Relaxed structures from a DFT study of interstitial H in amorphous In-Ga-Zn oxide (In:Ga:Zn = 5:1:3)

They can include metastable forms and reference structures, such as a clean host or a free molecule. Learned potentials proposed many of the starting structures, and made any amorphous part.

A periodic cell (Ga8HIn40O96Zn24, charge +1), relaxed in r2SCAN:
169
Lattice="12.9703 0 0 0 12.9703 0 0 0 12.9703" pbc="T T T"
Ga 4.852 8.333 0.075
O 11.697 9.668 0.087
O 7.691 0.997 0.232
O 10.837 3.46 0.234
In 3.668 5.047 0.154
O 3.354 2.889 0.28
O 3.493 9.515 0.343
O 12.782 12.17 0.559
O 5.45 12.075 0.676
In 6.177 2.875 0.777
Zn 0.824 0.744 0.901
In 9.185 2.276 0.889
O 9.155 11.271 0.89
O 0.945 7.798 0.998
O 5.57 4.941 1.244
O 9.698 8.039 1.227
In 7.389 12.268 1.418
O 0.74 2.618 1.511
In 7.245 6.256 1.549
In 10.998 12.196 1.529
O 5.798 7.836 1.619
O 12.242 5.679 1.718
Zn 12.101 3.703 1.8
O 9.221 5.476 1.814
In 12.755 9.393 1.881
O 10.459 1.1 1.99
O 2.499 0.446 2.15
O 3.005 4.977 2.23
Zn 3.035 9.38 2.223
O 5.067 1.879 2.313
In 2.852 2.707 2.338
O 7.749 2.98 2.317
In 9.2 9.707 2.335
O 1.436 10.413 2.428
In 4.412 12.549 2.37
In 1.208 6.347 2.603
In 10.609 6.833 2.804
O 7.317 10.482 2.845
O 11.097 10.573 2.893
O 2.9 7.589 3.114
O 7.882 0.214 3.247
In 4.69 6.006 3.2
Zn 5.84 9.197 3.182
O 4.333 10.523 3.261
O 12.406 7.88 3.386
In 1.386 12.145 3.435
O 11.034 3.408 3.46
In 8.903 4.324 3.592
O 6.963 5.717 3.618
O 12.46 12.909 3.591
Zn 11.244 1.523 3.756
In 6.672 1.836 3.809
O 9.169 8.247 3.8
O 0.823 4.855 4.043
O 5.21 12.952 4.272
O 2.768 2.697 4.428
O 5.297 7.773 4.466
Zn 11.958 4.654 4.636
O 10.164 5.755 4.621
In 7.746 11.716 4.654
O 8.238 2.973 4.969
In 11.561 11.614 4.989
Ga 2.229 4.356 5.11
O 3.744 5.471 5.12
O 0.2 10.205 5.117
O 2.575 12.321 5.118
Zn 6.97 6.949 5.164
In 3.178 7.803 5.167
Ga 12.738 8.409 5.156
Ga 9.489 8.926 5.447
O 9.637 10.809 5.447
In 4.59 11.158 5.375
In 3.836 1.2 5.467
O 10.851 0.874 5.609
O 6.55 10.344 5.603
O 5.739 2.259 5.694
O 1.112 7.315 5.683
O 11.095 8.245 6.073
O 3.168 9.756 6.068
Zn 9.225 1.757 6.153
O 8.112 0.019 6.329
Zn 6.988 3.756 6.302
O 8.101 8.085 6.413
O 12.028 5.094 6.486
In 1.548 11.132 6.564
O 6.572 5.594 6.654
In 10.45 6.358 6.788
O 1.763 4.388 6.948
O 12.664 12.036 6.92
O 5.058 12.503 7.011
Zn 11.966 0.934 7.229
O 3.381 7.235 7.191
Ga 7.091 9.541 7.197
In 6.534 0.992 7.301
O 2.932 1.223 7.265
In 4.549 5.587 7.301
Zn 9.305 11.902 7.389
O 7.982 2.535 7.537
In 1.38 6.525 7.683
In 12.709 3.848 7.931
Zn 2.688 2.94 7.989
O 4.516 3.696 8.018
O 0.437 1.931 8.104
O 9.236 5.39 8.117
In 3.423 9.137 8.127
O 5.564 9.435 8.113
O 8.551 10.306 8.083
O 10.832 2.774 8.233
O 1.219 8.618 8.248
O 2.689 11.278 8.376
O 10.607 12.754 8.507
In 7.362 6.173 8.602
In 3.917 0.09 8.722
Zn 12.219 11.555 8.737
O 11.011 7.575 8.88
H 11.186 2.288 9.03
O 12.844 5.573 9.09
O 5.376 6.699 9.106
In 8.957 3.413 9.182
O 5.833 1.139 9.28
In 9.638 9.069 9.342
O 2.52 5.659 9.434
O 7.819 7.948 9.589
O 7.105 4.317 9.74
In 12.895 8.486 9.826
O 11.529 10.101 9.811
O 3.079 1.865 9.889
In 5.184 3.159 9.883
Zn 10.977 5.976 9.903
Zn 5.628 8.629 9.859
In 0.819 1.379 10.125
O 0.561 12.198 10.113
Ga 10.285 0.439 10.233
O 3.651 9.152 10.187
O 8.808 1.518 10.259
Zn 4.023 6.325 10.43
O 11.684 1.572 10.466
In 2.424 10.887 10.472
Ga 1.139 5.337 10.613
O 10.171 4.427 10.66
O 0.465 3.526 10.802
O 3.98 12.231 10.959
In 7.086 0.774 11.123
O 0.642 7.102 11.185
O 4.84 4.686 11.319
O 7.183 11.706 11.289
Zn 11.568 3.222 11.411
O 0.991 9.759 11.377
O 9.293 9.219 11.485
O 10.464 12.167 11.549
Zn 6.767 4.933 11.588
Zn 7.679 8.114 11.558
In 12.377 11.196 11.694
O 5.543 2.029 11.816
O 6.011 9.103 11.802
In 3.605 1.205 11.895
Zn 5.422 11.087 11.915
Zn 8.892 11.113 11.883
O 10.971 6.686 12.008
O 1.541 1.149 12.108
O 3.772 7.018 12.288
O 7.754 6.422 12.428
Zn 2.051 8.327 12.369
O 1.584 5.121 12.52
Zn 1.338 3.18 12.648
In 9.58 5.152 12.648
Ga 10.509 8.374 12.601
O 7.926 3.711 12.653
Zn 12.87 6.43 12.93

A periodic cell (Ga8HIn40O96Zn24, charge +1), relaxed in HSE06:
169
Lattice="12.9703 0 0 0 12.9703 0 0 0 12.9703" pbc="T T T"
In 3.713 5.026 0.1
Ga 4.829 8.311 0.083
O 11.7 9.694 0.126
O 7.687 0.945 0.213
O 10.859 3.454 0.217
O 3.372 2.887 0.264
O 3.463 9.469 0.376
O 12.793 12.196 0.546
In 6.253 2.776 0.721
O 5.498 12.007 0.723
In 9.228 2.215 0.788
Zn 0.867 0.754 0.87
O 5.716 4.822 0.876
O 9.117 11.222 0.91
O 0.923 7.801 1.019
O 9.717 8.065 1.272
In 10.975 12.136 1.424
O 0.799 2.627 1.506
In 7.407 12.256 1.468
In 7.186 6.181 1.551
Zn 12.146 3.687 1.732
O 5.706 7.766 1.656
O 9.18 5.465 1.823
O 12.262 5.661 1.764
In 12.738 9.383 1.929
O 10.419 1.014 1.953
O 2.524 0.453 2.145
O 3.138 5.043 2.193
Zn 3.001 9.41 2.248
O 5.109 1.871 2.274
In 2.906 2.735 2.312
O 7.81 2.905 2.272
In 9.208 9.694 2.399
In 4.424 12.56 2.353
O 1.392 10.417 2.501
In 1.227 6.353 2.578
In 10.598 6.821 2.777
O 7.339 10.46 2.905
O 11.087 10.602 2.888
O 2.835 7.628 3.19
Zn 5.814 9.224 3.193
O 7.838 0.19 3.298
In 4.619 6.17 3.262
O 4.315 10.555 3.264
O 11.092 3.318 3.388
O 12.373 7.871 3.418
In 1.41 12.186 3.429
In 9.058 4.148 3.477
O 6.723 5.757 3.567
Zn 11.236 1.43 3.719
O 12.496 12.888 3.66
In 6.669 1.846 3.788
O 9.201 8.221 3.843
O 0.905 4.873 4.015
O 5.142 0.017 4.259
O 2.829 2.751 4.388
Zn 12.056 4.556 4.529
O 10.161 5.655 4.506
O 5.23 7.883 4.543
In 7.782 11.698 4.701
O 8.244 2.996 4.938
In 11.568 11.577 4.988
Ga 2.267 4.38 5.133
Zn 6.894 6.97 5.15
O 2.54 12.329 5.14
O 3.732 5.538 5.173
In 3.104 7.853 5.236
Ga 12.68 8.343 5.206
O 0.131 10.128 5.212
In 3.827 1.229 5.444
In 4.564 11.194 5.371
Ga 9.477 8.89 5.501
O 9.655 10.77 5.463
O 10.817 0.867 5.599
O 5.758 2.264 5.665
O 6.521 10.419 5.652
O 1.069 7.286 5.766
O 11.035 8.086 6.114
O 3.151 9.797 6.099
Zn 9.21 1.771 6.153
Zn 6.979 3.772 6.266
O 8.117 0.017 6.367
O 11.893 4.829 6.385
O 8.028 8.109 6.395
In 10.366 6.141 6.563
In 1.516 11.129 6.567
O 6.614 5.617 6.666
O 1.749 4.396 6.947
O 12.646 12.029 6.923
O 5.027 12.552 6.991
Zn 11.935 0.923 7.211
O 2.944 1.318 7.228
O 3.385 7.286 7.238
Ga 7.073 9.563 7.211
In 6.526 1.008 7.271
In 4.59 5.664 7.29
Zn 9.298 11.904 7.443
O 7.97 2.571 7.532
In 1.405 6.565 7.757
In 12.733 3.823 7.904
Zn 2.743 3.016 8.007
O 4.56 3.772 7.999
O 0.393 1.9 8.108
O 5.563 9.478 8.146
O 8.571 10.278 8.088
O 9.303 5.465 8.15
In 3.429 9.196 8.159
O 10.819 2.79 8.28
O 1.241 8.651 8.314
O 2.665 11.332 8.38
O 10.602 12.762 8.546
In 7.387 6.189 8.631
In 3.876 0.139 8.674
Zn 12.233 11.586 8.757
O 12.836 5.567 9.014
H 11.181 2.289 9.05
O 5.399 6.728 9.094
O 11.073 7.677 9.087
O 5.825 1.164 9.239
In 8.951 3.394 9.21
O 2.496 5.662 9.434
In 9.644 9.09 9.396
O 7.832 7.952 9.618
Zn 10.917 5.937 9.73
O 3.05 1.861 9.84
In 5.278 3.183 9.821
O 7.151 4.357 9.773
In 12.889 8.53 9.871
Zn 5.638 8.655 9.88
O 11.534 10.176 9.866
In 0.803 1.391 10.115
O 0.571 12.222 10.141
O 3.675 9.234 10.203
Ga 10.295 0.439 10.272
O 8.799 1.494 10.257
Zn 4.032 6.303 10.392
O 11.685 1.572 10.507
In 2.422 10.932 10.479
O 10.173 4.454 10.645
Ga 1.119 5.356 10.614
O 0.465 3.556 10.782
O 3.974 12.262 10.984
In 7.075 0.739 11.086
O 4.801 4.651 11.217
O 0.649 7.108 11.186
O 7.178 11.688 11.234
Zn 11.572 3.263 11.374
O 1.006 9.786 11.388
O 9.294 9.218 11.527
Zn 7.685 8.096 11.588
O 10.453 12.196 11.624
Zn 6.712 4.897 11.701
In 12.386 11.202 11.7
In 3.608 1.256 11.825
O 5.565 2.01 11.769
O 6.011 9.088 11.843
Zn 5.427 11.092 11.916
Zn 8.873 11.11 11.899
O 1.556 1.192 12.079
O 10.981 6.683 12.132
O 3.792 6.998 12.253
Zn 2.038 8.321 12.372
O 1.601 5.127 12.521
O 7.768 6.407 12.457
Zn 1.366 3.195 12.627
O 8.028 3.633 12.586
In 9.58 5.149 12.638
Ga 10.517 8.384 12.64
Zn 12.855 6.433 12.937

A periodic cell (Ga8HIn40O96Zn24, charge -1), relaxed in r2SCAN:
169
Lattice="12.9703 0 0 0 12.9703 0 0 0 12.9703" pbc="T T T"
Zn 12.893 6.439 0.024
Ga 4.85 8.359 0.098
O 11.706 9.72 0.061
In 3.634 5.081 0.197
O 7.743 0.893 0.259
O 3.335 2.921 0.301
O 10.796 3.504 0.328
O 3.475 9.522 0.379
O 12.849 12.071 0.592
O 5.442 12.072 0.674
In 6.17 2.934 0.832
O 9.003 11.064 0.831
Zn 0.738 0.736 0.927
In 9.179 2.239 0.904
O 0.92 7.838 1.05
In 10.847 12.069 1.08
O 5.547 5.005 1.288
O 9.817 8.051 1.312
In 7.366 12.187 1.486
O 0.725 2.593 1.559
In 7.251 6.31 1.639
O 5.817 7.894 1.641
O 10.545 0.965 1.768
O 12.26 5.677 1.783
Zn 12.106 3.702 1.882
O 9.205 5.5 1.899
In 12.761 9.474 1.887
O 2.53 0.453 2.116
O 5.059 1.933 2.326
O 7.757 2.96 2.344
O 2.95 4.973 2.264
Zn 3.056 9.422 2.275
In 2.852 2.696 2.36
In 4.44 12.589 2.398
In 9.257 9.677 2.469
O 1.439 10.396 2.629
In 1.161 6.372 2.731
O 11.123 10.714 2.788
In 10.664 6.761 2.908
O 7.407 10.486 2.957
O 2.922 7.592 3.103
O 7.748 0.224 3.249
In 4.677 6.034 3.178
Zn 5.913 9.256 3.251
O 4.392 10.566 3.27
O 10.969 3.281 3.422
O 12.374 7.958 3.409
In 1.412 12.235 3.453
Zn 11.094 1.35 3.618
In 8.955 4.254 3.623
O 6.929 5.698 3.662
O 9.155 8.089 3.824
In 6.632 1.857 3.871
O 12.678 0.176 4.016
O 0.746 4.766 4.094
O 5.14 0.094 4.3
O 2.794 2.676 4.444
O 5.311 7.831 4.482
O 10.256 5.597 4.726
In 8.093 11.878 4.78
O 10.127 0.271 4.937
Zn 11.948 4.236 4.919
In 11.497 11.623 4.916
O 8.28 2.909 5.004
Ga 2.26 4.362 5.048
O 3.78 5.482 5.031
O 2.631 12.313 5.135
Zn 6.883 6.893 5.226
In 3.206 7.818 5.172
Ga 12.718 8.417 5.198
O 0.09 10.218 5.295
O 9.67 10.589 5.368
In 4.659 11.222 5.395
Ga 9.44 8.786 5.477
In 3.838 1.233 5.588
O 1.137 7.323 5.57
O 6.645 10.535 5.635
O 5.757 2.328 5.777
Zn 9.544 1.784 6.121
O 11.075 8.169 6.105
O 3.209 9.775 6.066
O 11.512 2.554 6.26
Zn 7.147 3.767 6.35
O 8.01 8.054 6.449
O 8.113 0.002 6.589
In 1.567 11.169 6.553
O 12.292 5.292 6.654
O 6.473 5.528 6.69
Zn 12.734 1.172 6.804
In 10.506 6.304 6.84
O 2.059 4.493 6.886
O 12.752 12.258 6.936
O 5.013 12.668 7.024
O 3.347 7.171 7.169
Ga 7.08 9.595 7.168
O 2.723 1.186 7.29
In 4.388 5.431 7.276
In 6.58 1.101 7.377
O 8.161 2.548 7.583
In 1.23 6.366 7.58
Zn 9.195 12.011 7.776
Zn 2.499 2.945 8.048
O 4.429 3.576 8.097
In 12.135 3.741 8.053
O 9.188 5.343 8.07
In 3.391 9.051 8.099
O 5.553 9.438 8.091
O 8.564 10.268 8.11
O 1.187 8.47 8.191
O 0.545 2.221 8.332
O 2.704 11.247 8.371
In 7.302 6.158 8.578
In 3.872 0.14 8.744
Zn 12.214 11.723 8.719
H 10.726 2.936 8.839
O 10.568 12.777 8.767
O 11.022 7.536 8.937
O 5.329 6.681 9.123
O 12.747 5.422 9.232
O 5.866 1.173 9.347
In 8.927 3.43 9.314
In 9.662 9.033 9.339
O 2.463 5.611 9.464
O 7.822 7.898 9.604
O 7.07 4.324 9.781
In 12.921 8.484 9.802
Zn 5.619 8.597 9.829
O 11.581 10.139 9.751
O 3.116 1.816 9.988
In 5.11 3.147 9.967
Zn 11.042 6.023 10.104
O 0.617 12.223 10.106
O 3.645 9.098 10.156
In 0.814 1.417 10.268
Ga 10.346 0.505 10.449
Zn 3.963 6.321 10.431
O 8.856 1.574 10.453
In 2.48 10.864 10.457
Ga 1.094 5.304 10.65
O 10.116 4.479 10.778
O 11.785 1.442 10.959
O 0.454 3.503 11.002
O 4.014 12.204 10.967
In 7.086 0.784 11.183
O 0.606 7.103 11.205
O 7.172 11.701 11.167
O 4.824 4.704 11.375
O 1.038 9.74 11.351
Zn 11.522 3.242 11.485
O 9.311 9.171 11.472
Zn 6.752 4.963 11.624
Zn 7.669 8.089 11.555
In 12.461 11.19 11.635
O 10.459 12.11 11.733
O 6.006 9.105 11.797
Zn 8.815 11.045 11.824
O 5.541 2.019 11.906
Zn 5.451 11.088 11.897
In 3.627 1.154 11.993
O 10.976 6.693 12.095
O 1.593 1.071 12.198
O 3.766 7.043 12.308
Zn 2.036 8.307 12.41
O 7.744 6.437 12.504
O 1.572 5.175 12.578
Zn 1.337 3.204 12.748
O 7.884 3.712 12.696
Ga 10.521 8.397 12.652
In 9.556 5.171 12.754

A periodic cell (Ga8HIn40O96Zn24, charge -1), relaxed in HSE06:
169
Lattice="12.9703 0 0 0 12.9703 0 0 0 12.9703" pbc="T T T"
Zn 12.891 6.427 0.028
In 3.68 5.053 0.149
Ga 4.821 8.325 0.096
O 11.727 9.723 0.066
O 7.691 0.895 0.263
O 3.35 2.908 0.295
O 10.818 3.505 0.334
O 3.451 9.481 0.398
O 12.846 12.109 0.561
O 5.477 12.018 0.723
In 9.207 2.202 0.815
In 6.247 2.814 0.785
Zn 0.807 0.735 0.913
O 9.017 11.066 0.853
O 5.678 4.859 0.954
O 0.901 7.83 1.065
In 10.872 12.038 1.082
O 9.893 8.066 1.339
In 7.388 12.172 1.507
O 0.783 2.601 1.561
In 7.179 6.192 1.63
O 5.696 7.779 1.671
O 10.488 0.918 1.754
O 12.26 5.672 1.8
Zn 12.159 3.696 1.857
O 9.169 5.482 1.928
In 12.736 9.439 1.915
O 2.548 0.455 2.135
O 3.071 5.037 2.231
O 5.1 1.916 2.307
In 2.909 2.719 2.345
O 7.826 2.912 2.323
Zn 3.02 9.449 2.284
In 4.455 12.601 2.394
In 9.256 9.657 2.484
O 1.391 10.406 2.631
In 1.147 6.389 2.726
O 11.118 10.689 2.785
In 10.649 6.751 2.903
O 7.408 10.445 2.942
In 4.595 6.204 3.212
O 2.836 7.641 3.178
O 7.691 0.186 3.285
Zn 5.881 9.28 3.254
O 4.361 10.595 3.278
O 11.08 3.215 3.424
O 12.367 7.932 3.443
In 1.44 12.233 3.458
Zn 11.111 1.277 3.584
In 9.125 4.101 3.552
O 6.668 5.753 3.607
O 9.158 8.064 3.827
In 6.65 1.871 3.853
O 12.675 0.109 3.983
O 0.794 4.789 4.074
O 5.093 0.114 4.298
O 2.851 2.736 4.415
O 5.237 7.944 4.551
O 10.263 5.535 4.67
In 8.124 11.89 4.816
O 10.126 0.231 4.92
Zn 12.022 4.193 4.924
In 11.497 11.59 4.906
O 8.31 2.918 4.988
Ga 2.284 4.399 5.064
O 3.753 5.56 5.071
Zn 6.79 6.914 5.217
In 3.137 7.863 5.237
Ga 12.672 8.387 5.239
O 2.603 12.318 5.156
O 9.669 10.559 5.336
O 0.049 10.184 5.351
In 4.643 11.252 5.395
Ga 9.409 8.767 5.479
In 3.846 1.268 5.562
O 5.789 2.328 5.748
O 1.098 7.33 5.663
O 6.638 10.608 5.657
Zn 9.559 1.766 6.128
O 11.018 8.102 6.119
O 3.196 9.813 6.106
O 11.516 2.518 6.275
Zn 7.162 3.782 6.326
O 7.95 8.081 6.413
O 8.149 0.027 6.619
O 12.252 5.245 6.641
In 1.551 11.165 6.561
O 6.489 5.545 6.692
In 10.457 6.208 6.739
Zn 12.755 1.163 6.838
O 2.015 4.508 6.886
O 12.759 12.25 6.951
O 5.009 12.703 7.011
O 2.731 1.246 7.243
O 3.345 7.207 7.212
Ga 7.065 9.615 7.158
In 4.412 5.488 7.266
In 6.588 1.113 7.352
O 8.145 2.58 7.591
In 1.246 6.38 7.64
Zn 9.175 11.998 7.83
Zn 2.504 2.984 8.046
O 4.433 3.634 8.069
In 12.137 3.735 8.06
O 9.184 5.377 8.075
In 3.399 9.087 8.13
O 5.555 9.473 8.101
O 8.573 10.242 8.108
O 1.21 8.491 8.247
O 0.543 2.227 8.351
O 2.69 11.299 8.383
In 7.3 6.159 8.605
In 3.846 0.173 8.694
Zn 12.21 11.732 8.738
H 10.711 2.954 8.832
O 10.562 12.783 8.78
O 11.051 7.587 9.027
O 5.337 6.707 9.103
O 12.75 5.421 9.216
O 5.869 1.186 9.311
In 8.913 3.436 9.334
In 9.656 9.028 9.367
O 2.433 5.632 9.454
O 7.819 7.898 9.627
O 7.084 4.349 9.819
In 12.915 8.511 9.822
Zn 5.639 8.62 9.834
O 11.579 10.165 9.782
O 3.114 1.812 9.938
In 5.158 3.158 9.903
Zn 11.047 6.028 10.101
O 0.61 12.245 10.126
O 3.678 9.17 10.166
In 0.793 1.427 10.273
O 8.844 1.558 10.446
Zn 3.965 6.304 10.393
Ga 10.346 0.507 10.456
In 2.483 10.902 10.462
Ga 1.088 5.318 10.657
O 10.121 4.487 10.773
O 11.771 1.464 10.949
O 0.456 3.519 11.005
O 4.011 12.22 11.004
In 7.077 0.76 11.15
O 0.593 7.11 11.211
O 7.178 11.694 11.173
O 4.771 4.673 11.277
O 1.052 9.762 11.343
Zn 11.526 3.265 11.474
O 9.313 9.161 11.499
Zn 7.672 8.065 11.583
In 12.467 11.193 11.638
Zn 6.688 4.916 11.729
O 10.458 12.12 11.742
O 6.009 9.085 11.84
Zn 8.823 11.04 11.847
In 3.631 1.19 11.926
O 5.553 2.005 11.856
Zn 5.452 11.085 11.918
O 10.974 6.679 12.128
O 1.612 1.105 12.172
O 3.767 7.02 12.273
Zn 2.02 8.303 12.409
O 7.761 6.416 12.533
O 1.594 5.178 12.575
Zn 1.366 3.212 12.738
O 7.975 3.648 12.65
Ga 10.543 8.395 12.658
In 9.554 5.16 12.759

A periodic cell (Ga8HIn40O96Zn24, charge +1), relaxed in r2SCAN:
169
Lattice="12.9703 0 0 0 12.9703 0 0 0 12.9703" pbc="T T T"
O 11.705 9.612 0.033
Ga 4.898 8.28 0.077
O 10.839 3.49 0.246
In 3.681 5.018 0.171
O 7.68 1.017 0.269
O 3.359 2.869 0.292
O 3.601 9.546 0.302
O 12.756 12.148 0.572
O 5.448 12.092 0.722
In 6.195 2.861 0.801
Zn 0.823 0.719 0.921
In 9.188 2.287 0.92
O 9.194 11.306 0.905
O 1.004 7.806 0.983
O 5.61 4.949 1.248
O 9.676 8.032 1.222
In 7.4 12.263 1.431
O 0.734 2.609 1.528
In 7.306 6.263 1.58
O 5.834 7.823 1.629
In 11.025 12.243 1.639
O 12.279 5.697 1.733
Zn 12.109 3.716 1.838
In 12.777 9.416 1.814
O 9.275 5.472 1.853
O 10.509 1.176 2.007
O 2.494 0.433 2.17
O 3.021 4.971 2.228
Zn 3.087 9.395 2.185
O 5.091 1.876 2.337
In 2.851 2.687 2.342
In 9.229 9.724 2.333
O 1.478 10.414 2.343
O 7.779 3.017 2.361
In 4.415 12.568 2.414
In 1.248 6.382 2.624
In 10.652 6.856 2.817
O 7.35 10.502 2.869
O 11.125 10.555 2.893
O 2.964 7.607 3.075
O 7.937 0.241 3.243
In 4.729 6.037 3.164
Zn 5.879 9.22 3.181
O 12.438 7.941 3.343
O 4.353 10.521 3.264
In 1.36 12.091 3.433
O 11.085 3.46 3.543
O 12.451 12.921 3.542
O 7.021 5.745 3.647
In 8.953 4.357 3.655
Zn 11.246 1.565 3.808
In 6.717 1.848 3.825
O 9.211 8.255 3.795
O 0.872 4.872 4.049
O 5.285 12.925 4.292
O 2.805 2.681 4.42
O 5.33 7.822 4.464
Zn 12.044 4.709 4.72
O 10.287 5.801 4.695
In 7.746 11.784 4.685
O 3.816 5.498 5.042
O 8.254 3.061 5.067
Ga 2.322 4.365 5.053
In 3.218 7.822 5.145
Ga 12.799 8.562 5.077
O 0.265 10.364 5.056
In 11.557 11.726 5.058
O 2.623 12.339 5.058
Zn 6.945 6.959 5.208
Ga 9.49 8.981 5.426
In 4.613 11.14 5.377
In 3.838 1.179 5.489
O 9.628 10.859 5.458
O 10.841 0.825 5.595
O 1.123 7.398 5.572
O 5.717 2.238 5.666
O 6.58 10.392 5.651
O 11.165 8.43 6.032
O 3.155 9.783 6.072
Zn 9.3 1.911 6.314
Zn 6.802 3.755 6.289
O 8.14 0.102 6.368
O 8.122 8.114 6.403
O 12.262 5.242 6.6
In 1.596 11.277 6.568
O 6.447 5.602 6.674
In 10.656 6.542 6.797
O 2.022 4.472 6.893
H 8.937 4.683 7.022
O 12.699 12.116 6.961
O 5.02 12.539 7.004
O 3.323 7.21 7.155
Ga 7.08 9.527 7.223
In 6.522 0.99 7.324
Zn 11.842 1.002 7.343
O 2.831 1.161 7.255
In 4.371 5.496 7.337
Zn 9.271 11.9 7.396
In 1.263 6.42 7.548
O 7.793 2.634 7.612
O 9.162 5.316 7.723
O 10.55 2.706 7.825
Zn 2.558 2.895 7.966
O 4.506 3.589 8.028
In 12.296 3.801 8.121
In 3.346 9.087 8.106
O 5.535 9.383 8.116
O 8.521 10.31 8.13
O 0.39 2.058 8.163
O 1.164 8.498 8.192
O 2.691 11.263 8.395
O 10.609 12.71 8.511
In 7.258 6.112 8.584
In 3.892 0.099 8.734
Zn 12.221 11.516 8.729
O 10.903 7.449 8.772
O 5.308 6.678 9.132
In 8.963 3.25 9.241
O 12.801 5.51 9.173
O 5.821 1.083 9.318
In 9.653 9.036 9.304
O 2.5 5.615 9.413
O 7.912 7.802 9.536
O 7.167 4.327 9.771
O 11.558 10.003 9.753
O 3.051 1.811 9.901
In 5.202 3.126 9.891
In 0.03 8.494 9.861
Zn 5.506 8.598 9.866
Zn 11.095 6.053 10.078
O 0.551 12.17 10.119
Ga 10.318 0.423 10.222
In 0.795 1.37 10.156
O 3.551 9.106 10.173
O 8.78 1.416 10.283
Zn 3.971 6.277 10.45
In 2.423 10.906 10.492
O 11.703 1.497 10.617
O 10.184 4.412 10.568
Ga 1.152 5.283 10.614
O 0.456 3.494 10.865
O 3.986 12.204 11.001
In 7.048 0.701 11.171
O 0.626 7.059 11.193
O 4.849 4.661 11.325
Zn 11.548 3.19 11.423
O 9.28 9.176 11.445
O 1.007 9.756 11.406
O 7.141 11.648 11.418
Zn 7.672 8.05 11.473
O 10.446 12.066 11.458
Zn 6.764 4.927 11.617
In 12.361 11.194 11.704
O 5.544 2.019 11.829
O 6.01 9.028 11.751
In 3.602 1.184 11.913
Zn 8.886 11.067 11.902
O 10.961 6.658 12.014
Zn 5.358 11.025 12.02
O 1.546 1.111 12.134
O 3.772 6.998 12.308
O 7.776 6.406 12.445
Zn 2.11 8.334 12.37
O 1.611 5.106 12.519
In 9.575 5.13 12.649
Ga 10.476 8.354 12.593
Zn 1.33 3.16 12.676
O 7.945 3.696 12.659
Zn 12.934 6.411 12.958
